Relaxed structures from a DFT study of N on Si's site at the stacking fault (4,1) on (0001) in SiC (P63mc); 4H polytype

They can include metastable forms, forms that only their symmetry keeps from distorting, and reference structures, such as a clean host or a free molecule. Many lattices were held, and may come from another functional. Learned potentials proposed many of the starting structures, and made any amorphous part.

A periodic cell with the fault and a point defect at one site (108 C, 1 N and 107 Si atoms, charge +1), relaxed in r2SCAN:
216
Lattice="9.2277 -5.3276 0 0 10.6552 0 0 0 22.6585" pbc="T T T"
Si 4.611 -2.656 0.003
Si 7.699 -2.665 0.003
Si 3.076 0.042 0.01
Si 6.156 -0.002 0.007
Si 1.574 2.643 0.01
Si 4.578 2.643 0.01
Si 7.682 2.662 0.004
Si 0.006 5.321 0.003
Si 3.076 5.332 0.007
Si 6.147 5.32 0.003
Si 9.224 5.325 0.007
Si 1.542 7.999 0.003
C 7.729 -2.673 1.898
C 4.603 -2.626 1.898
C 6.168 -0.009 1.901
C 7.652 2.654 1.898
C 0.028 5.299 1.898
C 3.076 5.346 1.901
C 6.125 5.299 1.898
C 9.212 5.319 1.901
C 1.549 8.03 1.898
C 3.076 0.194 1.961
C 1.706 2.567 1.96
C 4.446 2.567 1.96
Si 6.152 -3.552 2.523
Si 7.706 -0.897 2.527
Si 1.528 -0.843 2.539
Si 4.625 -0.843 2.539
Si 0.034 1.744 2.539
Si 6.119 1.744 2.539
N 3.076 1.776 2.523
Si 1.583 4.426 2.54
Si 4.57 4.426 2.54
Si 7.674 4.431 2.527
Si 0 7.103 2.524
Si 3.076 7.122 2.527
C 3.076 1.776 4.208
C 6.152 -3.552 4.403
C 9.224 -3.553 4.407
C 4.617 -0.89 4.407
C 7.693 -0.89 4.406
C 6.156 1.774 4.407
C 1.537 4.444 4.407
C 4.615 4.444 4.407
C 7.686 4.438 4.406
C 0 7.104 4.404
C 3.076 7.108 4.406
C 1.535 9.765 4.407
Si 3.076 -1.776 5.041
Si 6.158 -1.778 5.041
Si 1.533 0.885 4.992
Si 4.619 0.885 4.992
Si 7.695 0.884 5.042
Si 9.222 3.55 5.042
Si 0 3.552 5.041
Si 3.076 3.557 4.992
Si 6.152 3.552 5.041
Si 1.539 6.221 5.042
Si 4.613 6.221 5.041
Si 7.685 6.212 5.041
C 7.691 -4.439 6.927
C 6.151 -1.775 6.927
C 9.226 -1.775 6.924
C 1.554 0.897 6.892
C 4.598 0.897 6.892
C 7.689 0.888 6.927
C 3.076 3.533 6.892
C 6.154 3.553 6.924
C 1.538 6.214 6.927
C 4.613 6.214 6.927
C 0.001 8.88 6.927
C 3.076 8.877 6.924
Si 1.542 -0.885 7.544
Si 4.611 -0.885 7.544
Si 0.004 1.777 7.544
Si 3.076 1.776 7.547
Si 6.148 1.777 7.544
Si 1.539 4.435 7.544
Si 4.613 4.435 7.544
Si 6.152 -3.552 7.558
Si 7.689 -0.888 7.557
Si 7.691 4.44 7.557
Si 0 7.103 7.558
Si 3.076 7.102 7.557
C 6.152 -3.552 9.439
C 1.538 -0.884 9.431
C 4.614 -0.884 9.431
C 7.691 -0.889 9.439
C 0.004 1.773 9.43
C 3.076 1.775 9.431
C 6.148 1.773 9.431
C 1.542 4.437 9.43
C 4.61 4.437 9.431
C 7.689 4.439 9.439
C 0 7.103 9.439
C 3.076 7.104 9.439
Si 4.614 -2.662 10.066
Si 7.692 -2.665 10.066
Si 0 0 10.066
Si 3.076 0.001 10.065
Si 6.152 0 10.066
Si 1.539 2.663 10.065
Si 4.613 2.663 10.065
Si 7.688 2.662 10.066
Si 0.002 5.326 10.066
Si 3.076 5.327 10.066
Si 6.15 5.326 10.066
Si 1.538 7.993 10.066
C 4.615 -2.663 11.953
C 7.692 -2.665 11.953
C 0 -0.001 11.953
C 3.076 0 11.952
C 6.152 -0.001 11.953
C 1.539 2.663 11.952
C 4.614 2.663 11.952
C 7.689 2.662 11.953
C 0.002 5.327 11.953
C 3.076 5.327 11.953
C 6.151 5.327 11.953
C 1.538 7.993 11.953
Si 3.076 -1.776 12.581
Si 6.153 -1.776 12.581
Si 1.538 0.887 12.581
Si 4.614 0.887 12.581
Si 7.691 0.887 12.581
Si 0.001 3.551 12.581
Si 3.076 3.551 12.581
Si 6.151 3.551 12.581
Si 1.539 6.216 12.581
Si 4.614 6.216 12.581
Si 7.69 6.214 12.581
Si 0 8.879 12.581
C 7.69 -4.441 14.471
C 3.077 -1.777 14.471
C 6.153 -1.777 14.471
C 1.538 0.887 14.47
C 4.615 0.887 14.47
C 7.691 0.887 14.471
C 0 3.551 14.471
C 3.076 3.551 14.47
C 6.152 3.551 14.471
C 1.539 6.216 14.471
C 4.614 6.216 14.471
C 0 8.878 14.471
Si 6.152 -3.552 15.103
Si 1.538 -0.889 15.101
Si 4.615 -0.889 15.101
Si 7.69 -0.888 15.103
Si 0 1.775 15.101
Si 3.076 1.775 15.099
Si 6.153 1.775 15.101
Si 1.538 4.439 15.101
Si 4.615 4.439 15.101
Si 7.69 4.439 15.103
Si 0.001 7.103 15.103
Si 3.076 7.103 15.103
C 6.152 -3.552 17.001
C 1.539 -0.889 16.997
C 4.614 -0.889 16.997
C 7.69 -0.888 17.001
C 0 1.776 16.997
C 3.077 1.775 16.996
C 6.153 1.776 16.997
C 1.538 4.439 16.997
C 4.615 4.439 16.997
C 7.691 4.44 17.001
C 0.001 7.103 17.001
C 3.077 7.102 17.001
Si 7.691 -4.439 17.628
Si 3.077 -1.776 17.625
Si 6.151 -1.776 17.628
Si 1.537 0.887 17.62
Si 4.616 0.887 17.62
Si 7.689 0.889 17.628
Si 0.001 3.551 17.626
Si 3.076 3.553 17.62
Si 6.152 3.551 17.626
Si 1.538 6.214 17.628
Si 4.615 6.214 17.628
Si 0.002 8.879 17.628
C 7.693 -4.438 19.53
C 3.077 -1.776 19.526
C 6.149 -1.775 19.529
C 1.538 0.887 19.518
C 4.615 0.887 19.518
C 7.688 0.89 19.53
C 0.001 3.551 19.526
C 3.077 3.552 19.518
C 6.152 3.551 19.526
C 1.538 6.212 19.53
C 4.615 6.211 19.53
C 0.004 8.88 19.53
Si 6.152 -3.552 20.148
Si 1.543 -0.884 20.147
Si 4.61 -0.884 20.147
Si 7.689 -0.888 20.144
Si 0.006 1.777 20.147
Si 3.077 1.776 20.119
Si 6.147 1.777 20.147
Si 1.54 4.434 20.147
Si 4.614 4.433 20.147
Si 7.692 4.44 20.145
Si 0.001 7.103 20.148
Si 3.076 7.102 20.145
C 6.152 -3.552 22.044
C 7.692 -0.889 22.036
C 3.076 1.776 22.006
C 7.689 4.439 22.036
C 0 7.103 22.044
C 3.076 7.105 22.036
C 1.547 -0.876 22.052
C 4.606 -0.876 22.052
C 0.015 1.777 22.052
C 6.138 1.777 22.052
C 1.544 4.426 22.052
C 4.608 4.426 22.052

A periodic cell with the fault and a point defect at one site (108 C, 1 N and 107 Si atoms, charge +1), relaxed in r2SCAN:
216
Lattice="9.2277 -5.3276 0 0 10.6552 0 0 0 22.6585" pbc="T T T"
Si 4.597 -2.655 0.008
Si 7.676 -2.711 0.022
Si 3.042 0.035 0.021
Si 6.152 0 0.01
Si 1.552 2.617 0.021
Si 4.631 2.673 0.008
Si 7.737 2.675 0.021
Si 0 5.308 0.008
Si 3.076 5.327 0.01
Si 6.186 5.363 0.022
Si 1.49 8.002 0.022
C 0 0 1.704
C 4.611 -2.662 1.895
C 7.681 -2.664 1.896
C 3.081 0.008 1.896
C 6.152 0 1.894
C 1.547 2.664 1.896
C 4.617 2.665 1.895
C 7.694 2.655 1.896
C 0 5.324 1.895
C 3.076 5.327 1.894
C 6.147 5.335 1.896
C 1.534 7.983 1.896
Si 6.146 -3.548 2.531
Si 1.545 -0.892 2.468
Si 4.617 -0.887 2.522
Si 7.688 -0.886 2.522
Si 0 1.783 2.468
Si 3.082 1.779 2.531
Si 6.151 1.773 2.522
Si 1.54 4.441 2.522
Si 4.611 4.44 2.522
Si 7.683 4.436 2.468
Si 0 7.096 2.531
Si 3.077 7.1 2.522
C 6.149 -3.551 4.406
C 1.521 -0.878 4.363
C 4.613 -0.886 4.401
C 7.688 -0.891 4.401
C 0 1.756 4.363
C 3.079 1.777 4.406
C 6.155 1.775 4.401
C 1.54 4.437 4.401
C 4.615 4.442 4.401
C 7.707 4.449 4.363
C 0 7.1 4.405
C 3.073 7.103 4.401
Si 7.691 -4.44 5.024
Si 3.07 -1.772 5.022
Si 6.15 -1.775 5.04
Si 1.537 0.887 5.024
Si 4.616 0.889 5.04
Si 7.691 0.885 5.04
Si 0 3.544 5.022
Si 3.078 3.552 5.04
Si 6.158 3.555 5.022
Si 1.538 6.213 5.04
Si 4.612 6.217 5.04
Si 0 8.88 5.024
C 7.691 -4.441 6.916
C 3.07 -1.773 6.915
C 6.15 -1.776 6.927
C 1.537 0.887 6.916
C 4.615 0.889 6.927
C 7.691 0.886 6.927
C 0 3.545 6.915
C 3.078 3.552 6.927
C 6.158 3.555 6.915
C 1.537 6.214 6.927
C 4.613 6.217 6.927
C 0 8.881 6.916
Si 1.536 -0.887 7.55
Si 0 1.773 7.55
Si 7.692 4.441 7.55
Si 6.152 -3.552 7.552
Si 4.612 -0.887 7.551
Si 7.69 -0.891 7.551
Si 3.075 1.775 7.552
Si 6.154 1.777 7.551
Si 1.538 4.437 7.551
Si 4.616 4.44 7.551
Si 0 7.104 7.552
Si 3.074 7.105 7.551
C 6.153 -3.552 9.438
C 1.538 -0.888 9.437
C 4.613 -0.889 9.438
C 7.691 -0.889 9.438
C 0 1.775 9.437
C 3.075 1.775 9.438
C 6.152 1.777 9.438
C 1.537 4.439 9.438
C 4.615 4.439 9.438
C 7.69 4.44 9.437
C 0 7.105 9.438
C 3.076 7.105 9.438
Si 4.614 -2.664 10.067
Si 7.69 -2.664 10.067
Si 0 0 10.066
Si 3.076 0 10.067
Si 6.152 0 10.065
Si 1.538 2.663 10.067
Si 4.613 2.663 10.067
Si 7.69 2.664 10.067
Si 0 5.328 10.067
Si 3.076 5.328 10.065
Si 6.152 5.327 10.067
Si 1.538 7.992 10.067
C 4.614 -2.664 11.957
C 7.69 -2.664 11.957
C 0 0 11.956
C 3.076 0 11.957
C 6.152 0 11.956
C 1.538 2.664 11.957
C 4.613 2.663 11.957
C 7.689 2.664 11.957
C 0 5.328 11.957
C 3.076 5.327 11.956
C 6.151 5.327 11.957
C 1.538 7.991 11.957
Si 7.689 -4.44 12.581
Si 3.076 -1.776 12.582
Si 6.152 -1.776 12.583
Si 1.538 0.888 12.581
Si 4.614 0.887 12.583
Si 7.689 0.888 12.583
Si 0 3.552 12.582
Si 3.076 3.552 12.583
Si 6.151 3.551 12.582
Si 1.538 6.215 12.583
Si 4.613 6.215 12.583
Si 0 8.879 12.581
C 7.689 -4.44 14.473
C 3.076 -1.776 14.474
C 6.151 -1.775 14.476
C 1.538 0.888 14.473
C 4.615 0.888 14.476
C 7.689 0.887 14.476
C 0 3.552 14.474
C 3.076 3.552 14.476
C 6.152 3.551 14.474
C 1.538 6.214 14.476
C 4.613 6.215 14.476
C 0 8.879 14.473
Si 6.151 -3.551 15.101
Si 1.538 -0.888 15.098
Si 4.612 -0.888 15.104
Si 7.691 -0.89 15.105
Si 0 1.776 15.098
Si 3.077 1.776 15.101
Si 6.152 1.777 15.104
Si 1.537 4.438 15.104
Si 4.615 4.439 15.104
Si 7.689 4.439 15.098
Si 0 7.102 15.101
Si 3.075 7.105 15.104
C 6.15 -3.551 17
C 1.536 -0.887 16.996
C 4.609 -0.888 17.007
C 7.691 -0.893 17.007
C 0 1.773 16.996
C 3.077 1.776 17
C 6.154 1.779 17.007
C 1.536 4.435 17.006
C 4.618 4.44 17.007
C 7.692 4.441 16.996
C 0 7.101 17
C 3.073 7.107 17.007
Si 7.689 -4.44 17.615
Si 3.065 -1.77 17.634
Si 6.148 -1.776 17.626
Si 1.539 0.888 17.615
Si 4.616 0.89 17.626
Si 7.691 0.884 17.626
Si 0 3.54 17.634
Si 3.079 3.552 17.626
Si 6.162 3.557 17.634
Si 1.536 6.212 17.626
Si 4.612 6.218 17.626
Si 0 8.878 17.615
C 7.685 -4.438 19.514
C 6.143 -1.774 19.525
C 1.542 0.89 19.514
C 4.62 0.895 19.525
C 7.693 0.879 19.525
C 3.085 3.553 19.525
C 1.535 6.206 19.525
C 4.608 6.222 19.525
C 0 8.874 19.514
C 3.052 -1.762 19.552
C 0 3.524 19.552
C 6.175 3.565 19.553
Si 6.144 -3.548 20.138
Si 1.498 -0.865 20.148
Si 4.604 -0.88 20.145
Si 7.687 -0.9 20.145
Si 0 1.729 20.148
Si 3.083 1.78 20.138
Si 6.163 1.779 20.145
Si 1.54 4.427 20.145
Si 4.623 4.447 20.145
Si 7.73 4.462 20.148
Si 0 7.094 20.138
Si 3.064 7.107 20.145
C 6.137 -3.543 22.028
C 4.577 -0.877 22.033
C 7.698 -0.926 22.033
C 3.091 1.784 22.027
C 6.18 1.802 22.033
C 1.529 4.402 22.033
C 4.651 4.451 22.033
C 0 7.086 22.027
C 3.048 7.129 22.033
C 1.375 -0.794 22.09
C 0 1.587 22.09
C 7.853 4.534 22.09
N 0 -0.001 22.645
